Relaxed point defects in Zn2Ti3O8 (P4332)

Each is one defect in a periodic cell, named by the atoms that it adds and removes. Nearby atoms may have rearranged, and its site needn't be the most stable one. Unless it was free, the lattice is the bulk crystal's, which may come from another functional.

V in place of one Ti atom (O128Ti47VZn32, charge +1), loosely relaxed in r2SCAN:
208
Lattice="8.3751 -8.3751 -8.3751 8.3751 8.3751 -8.3751 8.3751 -8.3751 8.3751" pbc="T T T"
O 15.569 0.929 -15.565
O 13.753 1.181 -13.746
O 15.589 -0.903 -13.455
Zn 16.805 -4.241 -12.506
O 19.766 -3.274 -11.654
Ti 15.708 -1.139 -11.601
O 13.475 3.029 -11.643
Ti 11.617 -5.239 -11.413
Ti 19.993 -5.232 -11.411
O 15.834 -2.985 -11.376
O 13.753 -0.921 -11.369
Ti 11.621 3.138 -11.407
Zn 18.789 -2.145 -10.409
O 17.678 -7.185 -9.556
O 11.385 -5.116 -9.567
O 19.752 -5.115 -9.562
O 15.565 -1.175 -9.553
O 11.38 3.256 -9.56
O 15.835 -5.09 -9.54
Ti 13.504 -1.041 -9.519
Ti 15.602 -3.243 -9.417
O 22.102 -7.467 -9.28
Ti 9.422 -5.339 -9.322
Ti 17.797 -5.335 -9.318
O 9.285 -3.282 -9.28
O 17.656 -3.281 -9.278
O 13.753 -2.998 -9.304
O 11.656 -1.164 -9.286
O 13.731 0.921 -9.275
Ti 9.422 3.035 -9.317
Zn 16.679 -0.074 -8.394
Zn 12.511 -4.131 -8.321
Zn 12.501 4.241 -8.314
O 9.541 -5.1 -7.472
O 17.911 -5.098 -7.467
O 7.471 -3.028 -7.465
O 15.846 -3.019 -7.461
O 13.467 -0.904 -7.466
O 9.538 3.277 -7.468
O 7.467 5.352 -7.463
Ti 13.609 -7.23 -7.427
Ti 21.985 -7.22 -7.437
O 9.563 -1.186 -7.445
Ti 13.605 1.155 -7.425
Ti 11.413 -9.325 -7.325
Ti 19.814 -9.311 -7.329
Ti 11.41 -0.943 -7.328
O 11.654 -7.475 -7.214
O 20.025 -7.467 -7.21
O 15.565 -7.443 -7.182
O 13.483 -5.379 -7.181
O 21.868 -5.377 -7.19
Ti 9.317 -3.143 -7.226
Ti 17.696 -3.143 -7.221
O 11.378 -3.003 -7.181
O 7.196 0.928 -7.187
O 11.649 0.905 -7.209
O 15.567 0.942 -7.182
O 13.494 3.002 -7.191
Ti 9.315 5.233 -7.224
Zn 22.984 -10.417 -6.325
Zn 14.595 -2.044 -6.331
Zn 10.531 -6.225 -6.244
Zn 18.897 -6.221 -6.222
Zn 10.521 2.15 -6.225
O 11.628 -9.561 -5.367
O 20.006 -9.577 -5.379
O 13.744 -7.19 -5.367
O 9.557 -3.262 -5.374
O 17.935 -3.26 -5.372
O 11.628 -1.186 -5.364
O 5.377 1.185 -5.377
O 13.746 1.188 -5.372
O 9.554 5.121 -5.375
Ti 7.405 -7.328 -5.346
Ti 15.806 -7.332 -5.331
O 13.464 -3.29 -5.346
Ti 7.434 1.047 -5.338
Ti 5.336 -5.125 -5.228
Ti 13.713 -5.139 -5.228
Ti 5.34 3.237 -5.24
Ti 11.511 -11.412 -5.126
Ti 19.887 -11.431 -5.142
O 15.592 -9.289 -5.095
O 9.284 -7.211 -5.103
O 17.653 -7.208 -5.099
O 7.187 -5.374 -5.118
O 15.554 -5.369 -5.104
O 11.64 -5.105 -5.069
O 20.039 -5.096 -5.09
Ti 11.51 -3.027 -5.134
O 7.216 -0.917 -5.095
O 15.58 -0.912 -5.092
O 9.281 1.163 -5.095
O 7.188 3.004 -5.118
O 11.654 3.283 -5.092
Zn 12.614 -8.325 -4.233
Zn 20.986 -8.332 -4.241
Zn 4.25 0.05 -4.238
Zn 12.615 0.058 -4.238
Zn 8.429 -4.243 -4.13
Zn 16.809 -4.243 -4.127
O 19.76 -11.656 -3.297
O 15.845 -7.473 -3.281
O 7.481 -7.449 -3.27
O 19.753 -7.194 -3.259
O 11.397 -3.284 -3.276
O 19.776 -3.28 -3.28
Ti 7.334 -1.148 -3.254
O 7.466 0.899 -3.278
O 15.842 0.904 -3.278
O 11.373 1.183 -3.253
O 5.091 3.023 -3.283
O 13.466 3.025 -3.274
Ti 15.708 -9.531 -3.244
Ti 9.523 -7.401 -3.209
O 11.372 -7.186 -3.24
O 13.452 -5.346 -3.249
Ti 15.704 -1.154 -3.245
Ti 17.904 -7.433 -3.14
Ti 11.613 -5.226 -3.054
Ti 9.527 0.945 -3.139
O 15.828 -11.378 -3.008
O 13.749 -9.309 -3.001
O 17.665 -9.282 -3.028
O 9.293 -9.237 -2.978
O 9.543 -5.374 -2.968
O 17.942 -5.376 -2.998
O 7.447 -3.006 -2.998
O 15.819 -3.001 -3.003
O 5.38 -0.935 -2.992
O 9.287 -0.908 -3.019
O 13.742 -0.934 -3
O 9.56 2.999 -2.999
Zn 6.333 2.04 -2.15
Zn 6.339 -6.327 -2.14
Zn 14.717 -6.342 -2.147
Zn 18.79 -10.525 -2.042
Zn 10.415 -2.151 -2.039
Zn 18.786 -2.154 -2.039
O 17.683 -15.564 -1.183
O 15.842 -13.47 -1.166
O 15.566 -9.565 -1.19
Ti 13.51 -9.427 -1.154
O 17.68 -7.189 -1.184
O 7.557 -5.119 -1.16
O 11.287 -5.122 -1.162
O 15.839 -5.097 -1.163
O 7.204 -1.212 -1.177
O 15.556 -1.192 -1.186
Ti 13.508 -1.053 -1.157
O 9.312 -7.111 -1.114
Ti 7.23 -3.23 -1.055
Ti 5.131 -1.054 -1.143
Ti 15.602 -11.621 -1.049
Ti 15.598 -3.25 -1.045
O 13.753 -11.383 -0.931
O 11.662 -9.54 -0.91
O 13.726 -7.466 -0.908
V 9.423 -5.376 -0.906
O 9.302 -3.315 -0.908
O 17.653 -3.283 -0.906
O 5.392 -3.034 -0.936
O 13.744 -3.014 -0.936
O 3.29 -1.177 -0.913
O 11.657 -1.164 -0.908
O 5.361 0.899 -0.903
Zn 16.697 -8.433 -0.057
Zn 16.697 -0.06 -0.061
Zn 8.312 -0.039 -0.057
Zn 12.506 -4.141 0.046
Zn 12.509 -12.508 0.053
O 9.532 -5.168 0.83
O 9.571 -9.556 0.926
O 13.473 -9.284 0.906
Ti 13.615 -7.232 0.939
O 7.472 -3.042 0.904
O 1.191 -1.183 0.926
O 9.56 -1.179 0.929
O 5.1 -0.914 0.908
O 13.466 -0.911 0.912
Ti 11.422 -9.327 1.046
Ti 9.322 -3.072 1.119
O 11.377 -11.378 1.19
O 11.653 -7.475 1.153
O 13.488 -5.382 1.173
O 2.999 -3 1.191
O 11.363 -3.012 1.167
Zn 14.604 -10.419 2.036
Zn 6.231 -2.049 2.044
Zn 10.54 -6.262 2.168
O 13.478 -11.657 3.027
O 11.639 -9.565 3.006
Ti 7.422 -7.327 3.045
O 5.095 -3.28 3.028
O 9.551 -3.304 2.955
O 13.466 -3.288 3.014
Ti 5.334 -5.128 3.145
Ti 11.516 -11.411 3.248
O 9.273 -7.208 3.274
O 7.182 -5.371 3.258
O 11.654 -5.104 3.269
Zn 8.431 -4.248 4.239
O 11.374 -7.195 5.112
Ti 9.524 -7.436 5.237
O 9.284 -9.284 5.353
O 9.564 -5.379 5.374
Zn 6.335 -6.334 6.227

V in place of one Ti atom (O128Ti47VZn32, atomic moments summing to 1 μB), loosely relaxed in r2SCAN:
208
Lattice="8.3751 -8.3751 -8.3751 8.3751 8.3751 -8.3751 8.3751 -8.3751 8.3751" pbc="T T T"
O 15.569 0.927 -15.559
O 13.75 1.185 -13.748
O 15.59 -0.913 -13.464
Zn 12.617 0.051 -12.617
Zn 16.802 -4.241 -12.507
O 19.772 -3.276 -11.656
Ti 15.707 -1.143 -11.613
O 13.469 3.023 -11.648
O 17.935 -5.374 -11.374
Ti 11.618 -5.237 -11.416
Ti 19.992 -5.234 -11.41
O 15.824 -2.993 -11.378
O 13.747 -0.928 -11.369
Ti 11.62 3.139 -11.412
Zn 10.417 -2.149 -10.415
Zn 18.789 -2.148 -10.412
Zn 10.414 6.226 -10.415
O 17.678 -7.185 -9.556
O 11.382 -5.12 -9.566
O 19.753 -5.118 -9.562
O 15.562 -1.185 -9.557
O 11.38 3.258 -9.563
O 15.837 -5.09 -9.537
Ti 13.509 -1.044 -9.522
Ti 15.602 -3.24 -9.42
O 13.731 -7.468 -9.278
O 22.103 -7.466 -9.278
Ti 9.425 -5.34 -9.32
Ti 17.795 -5.336 -9.316
O 9.284 -3.283 -9.282
O 17.657 -3.282 -9.28
O 13.753 -3.003 -9.304
O 11.659 -1.163 -9.286
O 13.728 0.916 -9.278
Ti 9.422 3.037 -9.319
O 9.281 5.094 -9.282
Zn 16.699 -0.04 -8.431
Zn 12.51 -4.134 -8.323
O 9.542 -5.1 -7.471
O 17.912 -5.098 -7.468
O 7.472 -3.026 -7.464
O 15.845 -3.023 -7.461
O 13.468 -0.906 -7.467
O 9.539 3.276 -7.47
O 7.47 5.352 -7.463
Ti 13.61 -7.227 -7.431
Ti 21.985 -7.229 -7.428
O 9.565 -1.184 -7.446
Ti 13.61 1.15 -7.427
Ti 11.415 -9.322 -7.328
Ti 19.786 -9.32 -7.326
Ti 11.413 -0.944 -7.328
O 11.653 -7.473 -7.212
O 20.026 -7.471 -7.208
O 15.567 -7.445 -7.183
O 13.489 -5.379 -7.19
O 21.867 -5.38 -7.192
Ti 9.321 -3.142 -7.227
Ti 17.694 -3.138 -7.226
O 11.377 -3.002 -7.188
O 7.194 0.928 -7.186
O 11.651 0.905 -7.21
O 15.565 0.931 -7.183
O 13.492 3 -7.191
Ti 9.318 5.234 -7.225
Zn 22.978 -10.416 -6.331
Zn 14.601 -2.041 -6.334
Zn 10.523 -6.231 -6.229
Zn 18.898 -6.227 -6.226
Zn 10.523 2.149 -6.225
O 11.631 -9.565 -5.369
O 20.004 -9.569 -5.368
O 13.747 -7.191 -5.371
O 9.558 -3.257 -5.378
O 13.471 -3.288 -5.353
O 17.933 -3.256 -5.377
O 11.632 -1.189 -5.369
O 5.377 1.185 -5.376
O 13.746 1.188 -5.371
O 9.557 5.118 -5.377
Ti 7.433 -7.33 -5.335
Ti 15.805 -7.329 -5.334
Ti 7.431 1.047 -5.337
Ti 5.337 -5.135 -5.233
Ti 13.712 -5.135 -5.232
Ti 5.334 3.241 -5.238
Ti 11.515 -11.413 -5.129
Ti 19.887 -11.42 -5.137
O 15.588 -9.286 -5.092
O 9.282 -7.211 -5.095
O 17.654 -7.21 -5.097
O 7.186 -5.371 -5.12
O 15.559 -5.371 -5.111
O 11.654 -5.097 -5.09
O 20.032 -5.095 -5.092
Ti 11.514 -3.035 -5.133
O 7.212 -0.911 -5.093
O 15.584 -0.912 -5.091
O 9.28 1.165 -5.096
O 7.184 3.005 -5.119
O 11.655 3.282 -5.091
Zn 12.613 -8.322 -4.237
Zn 4.245 0.054 -4.242
Zn 12.616 0.054 -4.239
Zn 8.427 -4.241 -4.135
Zn 16.806 -4.241 -4.132
O 19.77 -11.654 -3.287
O 7.465 -7.466 -3.283
O 15.844 -7.471 -3.28
O 19.749 -7.195 -3.257
O 13.459 -5.352 -3.27
O 11.403 -3.274 -3.285
O 19.775 -3.278 -3.282
O 7.467 0.907 -3.279
O 11.372 1.182 -3.254
O 5.092 3.022 -3.279
O 13.466 3.024 -3.273
Ti 15.704 -9.528 -3.244
O 11.372 -7.191 -3.245
Ti 15.703 -1.151 -3.243
Ti 7.33 -1.148 -3.246
Ti 9.52 -7.423 -3.132
Ti 17.901 -7.432 -3.14
Ti 9.524 0.945 -3.139
O 15.823 -11.375 -3.005
O 9.287 -9.273 -3.007
O 13.745 -9.308 -2.998
O 17.663 -9.28 -3.023
O 9.563 -5.377 -3.012
O 17.938 -5.375 -3
Ti 11.608 -5.232 -3.039
O 7.442 -2.997 -3.008
O 15.819 -2.999 -3.004
O 5.372 -0.929 -2.993
O 9.287 -0.904 -3.024
O 13.744 -0.932 -2.995
Zn 6.342 -6.334 -2.145
Zn 14.71 -6.337 -2.148
Zn 6.334 2.042 -2.147
Zn 10.418 -2.146 -2.041
O 17.683 -15.563 -1.183
O 15.842 -13.47 -1.164
O 15.564 -9.565 -1.188
O 9.274 -7.151 -1.183
O 17.681 -7.186 -1.182
O 7.507 -5.099 -1.185
O 11.337 -5.097 -1.183
O 15.84 -5.094 -1.165
O 7.19 -1.192 -1.184
O 15.563 -1.189 -1.187
Ti 13.508 -9.426 -1.149
Ti 5.132 -1.051 -1.146
Ti 13.506 -1.049 -1.146
Ti 15.603 -11.622 -1.048
V 9.423 -5.317 -0.965
Ti 7.237 -3.244 -1.049
Ti 15.6 -3.245 -1.046
O 13.754 -11.384 -0.931
O 11.661 -9.541 -0.911
O 13.727 -7.467 -0.907
O 9.282 -3.271 -0.905
O 5.386 -3.012 -0.931
O 13.75 -3.009 -0.93
O 3.286 -1.171 -0.91
O 11.658 -1.162 -0.91
Zn 16.696 -8.432 -0.056
Zn 8.321 -0.054 -0.052
Zn 16.696 -0.056 -0.056
Zn 12.509 -12.509 0.056
Zn 4.133 -4.132 0.056
Zn 12.502 -4.135 0.054
O 9.566 -9.555 0.926
O 13.474 -9.286 0.906
Ti 13.609 -7.23 0.943
O 9.571 -5.098 0.871
O 7.471 -3.036 0.909
O 1.191 -1.183 0.929
O 9.563 -1.186 0.929
O 5.097 -0.911 0.91
O 13.469 -0.909 0.909
Ti 11.415 -9.319 1.046
Ti 9.323 -3.151 1.141
O 11.376 -11.376 1.188
O 11.655 -7.472 1.163
O 13.491 -5.379 1.176
O 3 -3.001 1.19
O 11.379 -2.999 1.185
Zn 14.605 -10.419 2.041
Zn 6.233 -2.046 2.042
Zn 10.519 -6.226 2.134
O 13.474 -11.661 3.025
O 11.635 -9.566 3.006
Ti 7.429 -7.327 3.038
O 5.097 -3.283 3.026
O 9.558 -3.274 2.991
O 13.471 -3.286 3.021
Ti 5.335 -5.132 3.144
Ti 11.516 -11.414 3.245
O 9.279 -7.207 3.275
O 7.183 -5.37 3.26
O 11.657 -5.099 3.279
Zn 8.431 -4.245 4.242
O 7.469 -7.469 5.095
O 11.374 -7.197 5.118
Ti 9.526 -7.431 5.232
O 9.287 -9.28 5.35
O 9.563 -5.377 5.376
Zn 6.335 -6.336 6.229

In in place of one Ti atom (InO64Ti23Zn16, charge -1), relaxed in r2SCAN:
104
Lattice="8.3751 8.3751 0 8.3751 0 -8.3751 0 8.3751 -8.3751" pbc="T T T"
Zn 14.561 14.73 -14.723
Zn 10.526 10.513 -14.604
Ti 7.438 9.42 -13.717
O 13.473 13.473 -13.729
Ti 13.728 11.627 -13.626
O 7.177 7.462 -13.486
O 9.272 9.499 -13.528
O 11.674 11.66 -13.506
Ti 11.51 13.699 -13.506
Zn 8.434 12.495 -12.49
O 7.464 9.252 -11.681
O 11.393 9.533 -11.667
O 13.486 11.383 -11.697
O 11.379 13.468 -11.67
Ti 7.321 7.199 -11.648
O 9.271 7.394 -11.496
Ti 9.545 9.254 -11.526
O 9.582 11.314 -11.467
O 7.412 5.347 -11.39
O 5.354 7.43 -11.382
Ti 11.624 11.485 -11.422
Zn 6.337 10.383 -10.552
Zn 14.701 10.42 -10.529
Zn 10.407 6.235 -10.418
Zn 10.411 14.587 -10.402
O 7.185 7.165 -9.59
O 9.328 9.339 -9.645
O 11.553 11.62 -9.605
O 7.466 3.274 -9.54
Ti 5.131 7.321 -9.532
Ti 13.493 7.344 -9.534
O 7.29 11.697 -9.529
Ti 7.22 5.124 -9.43
Ti 7.222 13.515 -9.393
Ti 9.424 3.039 -9.322
O 9.278 5.096 -9.29
O 5.379 5.372 -9.296
O 3.284 7.208 -9.282
O 11.64 7.223 -9.285
O 5.353 9.27 -9.294
O 13.713 9.303 -9.283
In 9.422 11.367 -9.272
O 9.262 13.562 -9.223
Zn 8.304 8.271 -8.431
Zn 4.131 4.266 -8.292
Zn 12.518 4.252 -8.324
O 9.538 3.271 -7.475
O 7.469 5.351 -7.47
O 5.114 7.473 -7.474
O 13.446 7.491 -7.472
O 1.2 7.245 -7.407
O 9.553 7.177 -7.417
Ti 5.247 9.527 -7.447
Ti 13.599 9.538 -7.433
O 7.452 13.764 -7.44
Ti 3.035 7.435 -7.328
Ti 11.398 7.44 -7.328
O 7.169 0.935 -7.197
O 5.115 3.011 -7.177
Ti 9.319 5.227 -7.222
O 3.007 5.399 -7.161
O 11.369 5.377 -7.199
O 3.302 9.291 -7.218
O 7.217 9.306 -7.198
O 11.629 9.292 -7.21
O 5.135 11.377 -7.211
O 9.518 11.741 -7.245
Ti 9.301 13.623 -7.159
Zn 6.234 6.339 -6.333
Zn 10.543 10.528 -6.178
O 5.356 1.194 -5.379
O 9.551 5.108 -5.38
O 3.291 7.205 -5.37
O 11.632 7.181 -5.377
O 5.398 9.567 -5.397
O 5.117 5.1 -5.338
O 1.199 5.216 -5.301
Ti 7.447 9.423 -5.346
Ti 5.341 3.248 -5.228
O 7.187 3 -5.114
O 3.286 3.309 -5.07
Ti 3.152 5.368 -5.106
O 7.212 7.472 -5.088
O 9.293 9.512 -5.085
O 7.207 11.382 -5.129
Zn 4.282 8.443 -4.262
Zn 4.239 0.053 -4.249
Zn 0.07 4.135 -4.14
O 3.003 1.187 -3.257
O 5.091 3.014 -3.28
O 3.062 5.108 -3.254
O 7.475 9.293 -3.283
Ti 7.334 7.225 -3.231
Ti 9.528 9.315 -3.134
O 1.196 3.007 -3.001
Ti 3.251 3.149 -3.03
O 7.465 5.389 -3.001
O 5.372 7.448 -3.005
O 9.293 7.474 -3.017
O 0.931 1.191 -1.178
O 3.006 3.26 -1.18
O 7.172 7.223 -1.194
O 5.359 5.416 -0.915
Zn 8.317 8.319 -0.046

In in place of one Ti atom (InO64Ti23Zn16, charge +1), loosely relaxed in r2SCAN:
104
Lattice="8.3751 8.3751 0 8.3751 0 -8.3751 0 8.3751 -8.3751" pbc="T T T"
Zn 14.647 14.684 -14.827
Zn 10.498 10.488 -14.636
O 13.491 13.464 -13.803
Ti 7.454 9.412 -13.722
Ti 13.742 11.615 -13.577
Ti 11.55 13.767 -13.593
O 7.185 7.436 -13.529
O 9.291 9.478 -13.514
O 11.622 11.643 -13.481
Zn 8.437 12.496 -12.476
O 11.42 13.503 -11.755
Ti 7.305 7.168 -11.691
O 7.475 9.226 -11.693
O 11.389 9.58 -11.61
O 13.388 11.418 -11.63
Ti 11.499 11.56 -11.576
O 9.275 7.357 -11.537
Ti 9.549 9.193 -11.531
O 7.398 5.329 -11.403
O 5.36 7.434 -11.392
O 9.544 11.293 -11.388
Zn 6.306 10.339 -10.6
Zn 14.685 10.443 -10.555
Zn 10.568 14.723 -10.536
Zn 10.377 6.222 -10.397
O 7.192 7.145 -9.613
Ti 13.439 7.451 -9.56
O 9.338 9.212 -9.631
O 7.454 3.262 -9.545
Ti 5.174 7.334 -9.533
O 7.192 11.705 -9.541
O 11.164 12.17 -9.492
Ti 7.222 5.109 -9.443
Ti 6.967 13.532 -9.437
Ti 9.406 3.029 -9.308
O 9.262 5.085 -9.277
O 5.38 5.375 -9.312
O 3.331 7.256 -9.281
O 11.602 7.27 -9.303
O 5.377 9.277 -9.278
O 13.661 9.348 -9.295
O 10.056 13.214 -9.333
In 9.147 11.161 -9.171
Zn 8.265 8.187 -8.392
Zn 12.453 4.191 -8.289
Zn 4.217 4.332 -8.208
O 7.594 13.74 -7.635
O 9.523 3.268 -7.462
O 7.448 5.347 -7.47
O 1.237 7.15 -7.542
O 5.125 7.477 -7.461
O 13.454 7.484 -7.501
O 9.545 7.167 -7.378
Ti 11.376 7.468 -7.363
Ti 5.254 9.538 -7.438
Ti 13.619 9.527 -7.407
Ti 3.06 7.449 -7.337
O 7.179 0.921 -7.206
O 5.116 3.006 -7.177
Ti 9.286 5.214 -7.196
O 11.352 5.385 -7.212
O 3.304 9.292 -7.216
O 7.232 9.329 -7.197
O 11.635 9.309 -7.229
O 5.12 11.38 -7.171
O 9.5 11.684 -7.226
O 3.054 5.401 -7.077
Ti 9.44 13.556 -7.11
Zn 6.239 6.343 -6.323
Zn 10.573 10.508 -6.135
O 5.369 1.194 -5.384
O 9.559 5.107 -5.368
O 3.277 7.237 -5.351
O 11.637 7.22 -5.398
O 5.4 9.581 -5.373
O 5.141 5.112 -5.292
O 1.207 5.214 -5.299
Ti 7.451 9.41 -5.337
Ti 5.348 3.246 -5.213
O 7.198 2.988 -5.101
O 3.296 3.325 -5.059
O 7.227 7.468 -5.08
O 9.287 9.518 -5.069
O 7.195 11.386 -5.088
Ti 3.217 5.408 -5.045
Zn 4.25 0.065 -4.247
Zn 4.257 8.481 -4.241
Zn 0.083 4.134 -4.129
O 2.999 1.18 -3.256
O 5.088 3.016 -3.283
O 7.462 9.281 -3.269
O 3.057 5.103 -3.219
Ti 7.333 7.24 -3.225
Ti 9.525 9.338 -3.118
O 1.192 3.002 -2.994
Ti 3.244 3.142 -3.019
O 5.365 7.452 -3.021
O 9.28 7.481 -2.985
O 7.515 5.386 -2.933
O 0.918 1.184 -1.169
O 2.987 3.22 -1.173
O 7.113 7.203 -1.184
O 5.207 5.406 -0.955
Zn 8.317 8.287 -0.055

In in place of one Ti atom (InO64Ti23Zn16, atomic moments summing to 0.9 μB), relaxed in r2SCAN:
104
Lattice="8.3751 8.3751 0 8.3751 0 -8.3751 0 8.3751 -8.3751" pbc="T T T"
Zn 14.558 14.728 -14.724
Zn 10.531 10.517 -14.612
Ti 7.426 9.418 -13.724
O 13.471 13.47 -13.73
Ti 13.733 11.624 -13.636
O 7.181 7.459 -13.487
O 9.276 9.497 -13.532
O 11.674 11.654 -13.501
Ti 11.512 13.696 -13.505
Zn 8.429 12.494 -12.494
O 7.468 9.251 -11.687
O 11.397 9.536 -11.678
O 13.502 11.385 -11.695
O 11.38 13.455 -11.664
Ti 7.301 7.199 -11.649
Ti 9.555 9.256 -11.575
O 9.276 7.4 -11.47
O 9.572 11.303 -11.458
O 7.414 5.352 -11.39
O 5.352 7.427 -11.385
Ti 11.66 11.487 -11.419
Zn 6.333 10.379 -10.558
Zn 14.712 10.412 -10.528
Zn 10.413 6.222 -10.418
Zn 10.414 14.579 -10.406
O 9.331 9.34 -9.653
O 7.187 7.172 -9.591
O 11.55 11.61 -9.601
O 7.465 3.275 -9.543
Ti 5.128 7.317 -9.53
Ti 13.489 7.343 -9.536
O 7.297 11.686 -9.526
Ti 7.223 5.122 -9.427
Ti 7.188 13.505 -9.398
Ti 9.422 3.035 -9.322
O 9.277 5.092 -9.289
O 5.38 5.373 -9.299
O 3.278 7.204 -9.281
O 11.636 7.222 -9.287
O 5.355 9.265 -9.296
O 13.711 9.299 -9.29
In 9.425 11.375 -9.286
O 9.27 13.543 -9.215
Zn 8.3 8.274 -8.431
Zn 12.505 4.243 -8.317
Zn 4.133 4.267 -8.294
O 9.536 3.271 -7.475
O 7.467 5.348 -7.471
O 5.108 7.469 -7.474
O 13.446 7.489 -7.477
O 1.189 7.238 -7.413
O 9.551 7.18 -7.425
Ti 5.247 9.525 -7.45
Ti 13.597 9.537 -7.442
O 7.449 13.761 -7.448
Ti 3.039 7.438 -7.331
Ti 11.397 7.434 -7.326
O 9.518 11.737 -7.252
O 7.167 0.937 -7.201
O 5.116 3.009 -7.179
Ti 9.315 5.223 -7.222
O 3 5.398 -7.163
O 11.364 5.375 -7.194
O 3.301 9.288 -7.222
O 7.217 9.296 -7.2
O 11.628 9.29 -7.207
O 5.136 11.375 -7.213
Ti 9.291 13.648 -7.151
Zn 6.235 6.338 -6.336
Zn 10.545 10.521 -6.182
O 5.359 1.19 -5.381
O 9.549 5.101 -5.376
O 3.28 7.202 -5.37
O 11.631 7.176 -5.376
O 5.4 9.565 -5.399
O 5.114 5.099 -5.34
O 1.192 5.19 -5.303
Ti 7.448 9.416 -5.344
Ti 5.338 3.242 -5.233
O 7.187 2.994 -5.114
O 3.284 3.303 -5.081
Ti 3.167 5.364 -5.11
O 7.21 7.464 -5.086
O 9.295 9.513 -5.089
O 7.209 11.377 -5.134
Zn 4.236 0.05 -4.253
Zn 4.291 8.434 -4.267
Zn 0.059 4.125 -4.128
O 3.004 1.183 -3.258
O 5.09 3.011 -3.285
O 3.061 5.102 -3.261
O 7.478 9.282 -3.285
Ti 7.334 7.217 -3.233
Ti 9.531 9.309 -3.133
O 1.196 3 -3.001
Ti 3.248 3.141 -3.029
O 7.465 5.377 -2.992
O 5.373 7.439 -3.005
O 9.295 7.464 -3.01
O 0.929 1.187 -1.18
O 3.005 3.254 -1.182
O 7.172 7.209 -1.19
O 5.342 5.405 -0.917
Zn 8.308 8.322 -0.052

Sb in place of one Ti atom (O64SbTi23Zn16, charge +1), loosely relaxed in r2SCAN:
104
Lattice="8.3751 8.3751 0 8.3751 0 -8.3751 0 8.3751 -8.3751" pbc="T T T"
Zn 14.581 14.732 -14.71
Zn 10.528 10.521 -14.61
Ti 7.418 9.422 -13.717
Ti 13.75 11.629 -13.656
O 13.471 13.469 -13.736
O 7.207 7.466 -13.47
O 9.286 9.533 -13.478
O 11.668 11.644 -13.459
Ti 11.512 13.726 -13.504
Zn 8.406 12.528 -12.513
O 7.484 9.269 -11.659
O 11.386 9.568 -11.661
O 13.509 11.407 -11.654
O 11.414 13.453 -11.658
Ti 7.306 7.212 -11.623
Ti 9.538 9.261 -11.57
Ti 11.699 11.495 -11.473
O 7.437 5.37 -11.378
O 5.367 7.437 -11.378
O 9.294 7.449 -11.406
O 9.53 11.38 -11.356
Zn 6.342 10.402 -10.532
Zn 14.74 10.403 -10.517
Zn 10.415 6.206 -10.406
Zn 10.436 14.606 -10.432
O 7.187 7.182 -9.568
O 9.331 9.537 -9.56
O 11.393 11.603 -9.562
O 7.468 3.279 -9.535
Ti 5.134 7.321 -9.525
Ti 13.47 7.374 -9.537
O 7.453 11.658 -9.51
Ti 7.223 5.126 -9.417
Sb 9.423 11.453 -9.36
Ti 7.147 13.57 -9.401
Ti 9.422 3.032 -9.316
O 9.28 5.089 -9.276
O 5.373 5.366 -9.299
O 3.284 7.206 -9.28
O 11.638 7.227 -9.29
O 5.36 9.278 -9.285
O 13.716 9.298 -9.288
O 9.314 13.449 -9.283
Zn 8.317 8.303 -8.429
Zn 12.482 4.236 -8.313
Zn 4.13 4.25 -8.304
O 9.544 3.274 -7.466
O 7.47 5.348 -7.463
O 5.095 7.467 -7.466
O 13.457 7.477 -7.481
O 7.46 13.758 -7.474
O 1.185 7.198 -7.44
O 9.561 7.186 -7.437
Ti 5.246 9.518 -7.441
Ti 13.6 9.532 -7.427
O 9.515 11.657 -7.444
Ti 3.053 7.436 -7.328
Ti 11.402 7.436 -7.325
O 7.184 0.93 -7.188
O 5.112 3 -7.184
Ti 9.317 5.228 -7.221
O 2.985 5.377 -7.176
O 11.374 5.378 -7.181
O 3.287 9.282 -7.21
O 7.2 9.303 -7.192
O 11.647 9.286 -7.21
O 5.13 11.379 -7.206
Ti 9.308 13.666 -7.163
Zn 6.232 6.331 -6.339
Zn 10.529 10.522 -6.215
O 5.376 1.187 -5.375
O 1.175 5.127 -5.353
O 9.562 5.111 -5.368
O 3.263 7.189 -5.371
O 11.631 7.192 -5.366
O 5.388 9.573 -5.382
O 5.103 5.097 -5.344
Ti 7.445 9.418 -5.343
Ti 5.336 3.244 -5.227
O 7.185 2.999 -5.113
O 3.283 3.285 -5.09
Ti 3.165 5.341 -5.117
O 7.215 7.46 -5.098
O 9.288 9.531 -5.095
O 7.207 11.384 -5.136
Zn 4.264 8.43 -4.261
Zn 4.243 0.06 -4.241
Zn 0.054 4.124 -4.111
O 3.002 1.181 -3.255
O 5.098 3.018 -3.274
O 3.033 5.097 -3.276
Ti 7.335 7.224 -3.258
O 7.473 9.275 -3.286
Ti 9.531 9.313 -3.137
O 1.192 2.993 -2.997
Ti 3.247 3.135 -3.034
O 7.431 5.379 -2.984
O 5.375 7.452 -3
O 9.284 7.461 -3.019
O 0.927 1.182 -1.182
O 3.002 3.252 -1.187
O 7.179 7.178 -1.177
O 5.337 5.372 -0.942
Zn 8.315 8.327 -0.053
